Relaxed point defects in ZnGeAg2Se4 (I-42m)

Each is one defect in a periodic cell, named by the atoms that it adds and removes. Nearby atoms may have rearranged, and its site needn't be the most stable one. Unless it was free, the lattice is the bulk crystal's, which may come from another functional.

One Ge vacancy (Ag16Ge7Se32Zn8), relaxed in r2SCAN+rVV10:
63
Lattice="-11.181 0 0 0 -11.181 0 16.7716 16.7716 12.5003" pbc="T T T"
Zn 0 -5.591 0
Zn -5.591 0 0
Ge -8.418 -8.418 0.107
Ge -2.763 -2.763 0.107
Zn 0 0 0.173
Se -6.986 -6.986 1.388
Se -1.477 -7.02 1.368
Se -4.195 -4.195 1.388
Se 1.477 -4.161 1.368
Se -7.02 -1.477 1.368
Se -4.161 1.477 1.368
Se -1.443 -1.443 1.603
Se 1.443 1.443 1.603
Ag -2.804 -5.569 3.168
Ag 2.804 -5.612 3.168
Ag -5.569 -2.804 3.168
Ag 0.507 -2.649 3.248
Ag 2.649 -0.507 3.248
Ag -2.649 0.507 3.248
Ag -0.507 2.649 3.248
Ag -5.612 2.804 3.168
Se -1.245 -4.176 4.75
Se -4.176 -1.245 4.75
Se 4.176 1.245 4.75
Se 1.245 4.176 4.75
Se 4.192 -4.192 4.898
Se -4.192 4.192 4.898
Se 1.226 -1.226 5.203
Se -1.226 1.226 5.203
Zn -2.727 -2.727 6.195
Zn 2.727 2.727 6.195
Ge 5.591 0 6.25
Zn 8.454 2.727 6.306
Ge 0 5.591 6.25
Ge 5.591 5.591 6.25
Zn 2.727 8.454 6.306
Se -1.226 -1.226 7.297
Se 1.226 1.226 7.297
Se 4.192 4.192 7.602
Se 6.989 6.989 7.602
Se 7.005 1.245 7.75
Se 9.936 4.176 7.75
Se 1.245 7.005 7.75
Se 4.176 9.936 7.75
Ag 11.688 2.649 9.252
Ag 5.612 2.804 9.332
Ag 2.804 5.612 9.332
Ag 8.377 5.569 9.332
Ag 5.569 8.377 9.332
Ag 10.674 8.532 9.252
Ag 8.532 10.674 9.252
Ag 2.649 11.688 9.252
Se 12.624 9.738 10.897
Se 9.738 12.624 10.897
Se 6.986 4.195 11.112
Se 12.658 4.161 11.132
Se 4.195 6.986 11.112
Se 9.704 7.02 11.132
Se 7.02 9.704 11.132
Se 4.161 12.658 11.132
Zn 11.181 11.181 12.328
Ge 13.944 8.418 12.394
Ge 8.418 13.944 12.394
